Relaxed structures: P-6m2 WN(10-10) on P21/c ZrO2(110)

9 cells of WN(10-10) on 2 of ZrO2(110), with [1-210] along [1-11]; the film is strained by +4.6% and +0.1% in the plane and −1.4% along its normal. The learned potential PET-MAD placed the film on the substrate, for up to three pairs of terminations. DFT then relaxed up to 6 Å on each side of the interface, with the rest of the substrate held and the rest of the film rigid, and the same atoms of each slab alone.

The interface (45 N, 80 O, 45 W and 40 Zr atoms), relaxed in r2SCAN+rVV10:
210
Lattice="4.4875 7.2795 0 -6.1488 7.2795 0 0 0 43.2" pbc="T T F"
O -2.538 4.173 7.107
O -3.368 11.453 7.107
O 0.261 4.269 7.162
O -2.236 7.166 7.237
O 3.083 7.166 7.237
O -0.569 11.549 7.162
O -4.844 7.774 7.443
O 0.474 7.774 7.443
Zr 1.434 2.585 7.481
Zr 0.604 9.865 7.481
Zr -3.781 5.926 7.608
Zr 1.537 5.926 7.608
O -0.243 2.266 8.602
O -1.073 9.546 8.602
Zr -1.214 4.085 8.735
Zr -2.045 11.365 8.735
Zr -1.21 7.501 8.888
Zr 4.108 7.501 8.888
O -3.714 9.987 9.131
O 1.604 9.987 9.131
O 0.057 5.817 9.198
O -0.774 13.097 9.198
O -2.624 5.721 9.314
O 2.694 5.721 9.314
O -2.41 7.93 10.662
O 2.908 7.93 10.662
O -5.063 8.019 10.743
O 0.255 8.019 10.743
O -1.221 3.644 10.832
O -2.052 10.924 10.832
Zr -3.875 6.253 10.973
Zr 1.443 6.253 10.973
Zr -3.778 9.68 11.177
Zr 1.54 9.68 11.177
O 1.437 4.216 11.416
O 0.607 11.495 11.416
O -0.305 5.966 12.145
O -1.136 13.246 12.145
Zr -0.359 0.512 12.454
Zr -1.19 7.791 12.454
Zr -0.304 3.964 12.647
Zr -1.135 11.244 12.647
O -2.964 6.591 12.753
O 2.354 6.591 12.753
O -1.732 2.24 12.914
O 0.927 2.185 12.861
O -2.562 9.519 12.914
O 0.097 9.465 12.861
O -1.591 4.419 14.308
O -2.422 11.699 14.308
O 1.068 4.474 14.361
O 0.237 11.753 14.361
O -1.189 7.347 14.469
O 4.129 7.347 14.469
Zr -3.849 9.974 14.576
Zr 1.469 9.974 14.576
Zr -2.963 6.147 14.768
Zr 2.355 6.147 14.768
O -3.848 7.972 15.077
O 1.47 7.972 15.077
O 0.525 2.43 15.783
O -0.305 9.709 15.783
Zr -0.359 4.255 16.092
Zr -1.19 11.535 16.092
Zr -5.623 7.707 16.285
Zr -0.304 7.707 16.285
O -2.134 3.055 16.391
O -2.964 10.335 16.391
O -4.391 5.928 16.5
O 0.927 5.928 16.5
O -1.732 5.983 16.553
O 3.587 5.983 16.553
O -1.591 8.162 17.946
O 3.727 8.162 17.946
O -4.25 8.217 17.999
O 1.068 8.217 17.999
O -0.358 3.811 18.107
O -1.189 11.09 18.107
Zr -3.018 6.438 18.214
Zr 2.3 6.438 18.214
Zr -2.133 2.611 18.406
Zr -2.964 9.89 18.406
O -3.017 4.436 18.715
O 2.301 4.436 18.715
O -4.825 6.161 19.404
O 0.498 6.171 19.397
Zr -0.367 8.009 19.713
Zr -5.682 7.982 19.769
Zr 0.523 4.17 19.899
Zr -0.295 11.453 19.934
O -2.179 6.848 20.045
O 3.147 6.845 20.078
O 0.952 9.663 20.149
O -0.902 2.444 20.198
O -4.377 9.654 20.155
O -1.742 9.771 20.2
O -0.78 4.6 21.543
O 1.905 4.683 21.527
O -3.406 4.614 21.567
O -1.573 11.915 21.646
O -0.372 7.692 21.69
Zr -2.199 2.933 21.838
O -5.617 7.525 21.783
Zr -3.077 10.198 21.832
Zr -2.114 6.362 22.07
Zr 3.237 6.408 22.097
O 2.352 8.302 22.465
O -2.895 8.294 22.569
O 1.26 2.613 23.01
Zr 0.549 4.566 23.234
O 0.428 9.961 23.189
Zr -0.391 11.792 23.384
O -3.633 6.068 23.494
O 1.742 6.19 23.5
Zr 0.526 7.857 23.505
O -0.772 6.222 23.598
Zr -4.651 7.913 23.665
O -2.603 11.104 23.733
O -1.287 3.49 23.811
O -1.684 13.705 24.014
N 0.948 4.223 25.491
W -3.229 11.131 25.561
W -1.153 3.484 25.692
N -0.729 11.797 25.664
N -3.924 7.304 25.804
N 0.061 7.982 25.764
N -2.248 9.433 25.812
N -0.345 1.657 25.873
N -1.59 5.587 25.949
N 1.425 10.467 25.928
N 2.364 6.595 25.987
W -1.921 13.384 26.026
W -1.99 7.552 26.535
W 0.493 5.976 26.597
W 2.126 8.5 26.617
W -4.595 9.089 26.602
W -0.434 9.938 26.593
W -3.495 5.179 26.708
N -0.867 13.478 27.762
N 1.672 5.244 28.178
N -0.677 6.738 28.25
N -3.273 8.365 28.235
N -1.618 10.704 28.237
N 0.484 2.619 28.257
N -2.297 4.406 28.311
N 3.157 7.731 28.273
N 0.839 9.146 28.262
W -2.449 12.839 28.867
W -1.683 2.351 29.05
W -0.167 4.734 28.986
W 1.256 7.163 29.044
W -5.311 7.928 28.982
W -1.236 8.795 28.997
W -3.756 10.365 28.961
W -2.679 6.343 29.06
W 0.256 11.228 29.053
N -0.397 1.496 30.611
N 1.099 3.922 30.611
N -1.449 5.54 30.611
N 2.595 6.349 30.611
N -3.997 7.158 30.611
N 0.047 7.967 30.611
N -2.501 9.584 30.611
N 1.543 10.393 30.611
N -1.006 12.011 30.611
W -0.921 3.52 31.419
W -3.47 5.138 31.419
W 0.574 5.946 31.419
W -1.974 7.564 31.419
W 2.07 8.373 31.419
W -4.522 9.182 31.419
W -0.478 9.991 31.419
W -3.026 11.608 31.419
W -1.53 14.035 31.419
N 0.354 2.709 33.026
N -2.194 4.327 33.026
N 1.85 5.136 33.026
N -4.742 5.944 33.026
N -0.698 6.753 33.026
N 3.346 7.562 33.026
N -3.246 8.371 33.026
N 0.798 9.18 33.026
N -1.75 10.797 33.026
W -1.663 2.303 33.868
W -0.167 4.729 33.868
W -2.715 6.347 33.868
W 1.329 7.156 33.868
W -5.263 7.965 33.868
W -1.219 8.773 33.868
W -3.768 10.391 33.868
W 0.277 11.2 33.868
W -2.272 12.818 33.868
N -0.392 1.494 35.507
N 1.104 3.921 35.507
N -1.445 5.539 35.507
N 2.599 6.347 35.507
N -3.993 7.156 35.507
N 0.051 7.965 35.507
N -2.497 9.583 35.507
N 1.547 10.392 35.507
N -1.001 12.009 35.507
W -0.923 3.519 36.168
W -3.471 5.136 36.168
W 0.573 5.945 36.168
W -1.975 7.563 36.168
W 2.069 8.372 36.168
W -4.523 9.181 36.168
W -0.479 9.989 36.168
W -3.028 11.607 36.168
W -1.532 14.034 36.168

The strained slab of P-6m2 WN(10-10) alone (45 N and 45 W atoms), relaxed in r2SCAN+rVV10:
90
Lattice="4.4875 7.2795 0 -6.1488 7.2795 0 0 0 24" pbc="T T F"
N -0.443 1.422 6.842
N 1.053 3.849 6.842
N -1.495 5.466 6.842
N 2.549 6.275 6.842
N -4.043 7.084 6.842
N 0.001 7.892 6.842
N -2.547 9.51 6.842
N 1.497 10.319 6.842
N -1.051 11.937 6.842
W -0.969 3.444 7.528
W -3.517 5.062 7.528
W 0.527 5.871 7.528
W -2.021 7.488 7.529
W 2.023 8.297 7.528
W -4.569 9.106 7.528
W -0.525 9.915 7.529
W -3.073 11.533 7.529
W -1.577 13.96 7.529
N 0.303 2.636 9.188
N -2.244 4.253 9.188
N 1.799 5.063 9.188
N -4.793 5.872 9.188
N -0.748 6.679 9.188
N 3.294 7.49 9.188
N -3.297 8.298 9.188
N 0.748 9.107 9.188
N -1.801 10.724 9.188
W -1.717 2.23 9.923
W -0.222 4.657 9.923
W -2.77 6.275 9.923
W 1.274 7.083 9.924
W -5.319 7.892 9.923
W -1.274 8.701 9.923
W -3.823 10.319 9.923
W 0.222 11.127 9.923
W -2.326 12.745 9.923
N -0.447 1.423 11.57
N 1.049 3.849 11.57
N -1.499 5.467 11.57
N 2.545 6.276 11.57
N -4.047 7.085 11.57
N -0.003 7.894 11.57
N -2.551 9.511 11.57
N 1.493 10.32 11.57
N -1.055 11.938 11.57
W -0.971 3.447 12.378
W -3.52 5.065 12.378
W 0.525 5.873 12.378
W -2.024 7.491 12.378
W 2.02 8.3 12.378
W -4.572 9.109 12.378
W -0.528 9.918 12.378
W -3.076 11.535 12.378
W -1.58 13.962 12.378
N 0.305 2.636 13.986
N -2.244 4.254 13.986
N 1.8 5.062 13.986
N -4.792 5.871 13.986
N -0.748 6.68 13.986
N 3.296 7.489 13.986
N -3.296 8.298 13.986
N 0.748 9.107 13.986
N -1.8 10.724 13.986
W -1.713 2.23 14.827
W -0.217 4.656 14.827
W -2.765 6.274 14.827
W 1.279 7.083 14.827
W -5.313 7.891 14.827
W -1.269 8.7 14.827
W -3.817 10.318 14.827
W 0.227 11.127 14.827
W -2.322 12.745 14.827
N -0.442 1.421 16.466
N 1.054 3.848 16.466
N -1.494 5.466 16.466
N 2.55 6.274 16.466
N -4.043 7.083 16.466
N 0.001 7.892 16.466
N -2.547 9.51 16.466
N 1.497 10.319 16.466
N -1.051 11.936 16.466
W -0.973 3.446 17.127
W -3.521 5.064 17.127
W 0.523 5.872 17.127
W -2.025 7.49 17.127
W 2.019 8.299 17.127
W -4.573 9.108 17.127
W -0.529 9.916 17.127
W -3.078 11.534 17.127
W -1.582 13.961 17.127
